Relaxed structures: SbAlSe3

The amount of Ti in SbAlSe3 was varied, by putting it in place of one Sb atom in cells of 35 and 20 atoms. In each cell the atoms and the lattice relaxed.

Ti substituting for Sb in SbAlSe3 (P3m1), 14.3% Ti, spin-polarized, relaxed in PBE+D3(BJ) (VASP):
{"group": "P3", "cell": {"a": 10.359, "c": 9.661}, "sites": [["Al", "1c", "2/3", "1/3", 0.6078], ["Al", "3d", 0.0961, 0.6195, 0.5973], ["Al", "3d", 0.2388, 0.0473, 0.6041], ["Sb", "3d", 0.049, 0.8106, 0.1731], ["Sb", "3d", 0.4763, 0.0945, 0.1774], ["Se", "1a", 0, 0, 0.0041], ["Se", "1b", "1/3", "2/3", 0.705], ["Se", "1c", "2/3", "1/3", 0.3689], ["Se", "3d", 0.0477, 0.8074, 0.7078], ["Se", "3d", 0.1093, 0.6236, 0.3545], ["Se", "3d", 0.1606, 0.4524, 0.032], ["Se", "3d", 0.2392, 0.0491, 0.3647], ["Se", "3d", 0.4272, 0.2841, 0.0087], ["Se", "3d", 0.4764, 0.0918, 0.7099], ["Ti", "1b", "1/3", "2/3", 0.199]]}

Ti substituting for Sb in SbAlSe3 (P3m1), 25% Ti, spin-polarized, relaxed in PBE+D3(BJ) (VASP):
{"group": "P3m1", "cell": {"a": 7.83, "c": 9.53}, "sites": [["Al", "1b", "1/3", "2/3", 0.3944], ["Al", "3d", 0.3306, 0.1653, 0.3998], ["Sb", "3d", 0.5005, 0.001, 0.8259], ["Se", "1a", 0, 0, 0.2892], ["Se", "1b", "1/3", "2/3", 0.637], ["Se", "1c", "2/3", "1/3", 0.9955], ["Se", "3d", 0.1518, 0.3035, 0.9721], ["Se", "3d", 0.3118, 0.1559, 0.645], ["Se", "3d", 0.5019, 0.0038, 0.2923], ["Ti", "1a", 0, 0, 0.8083]]}
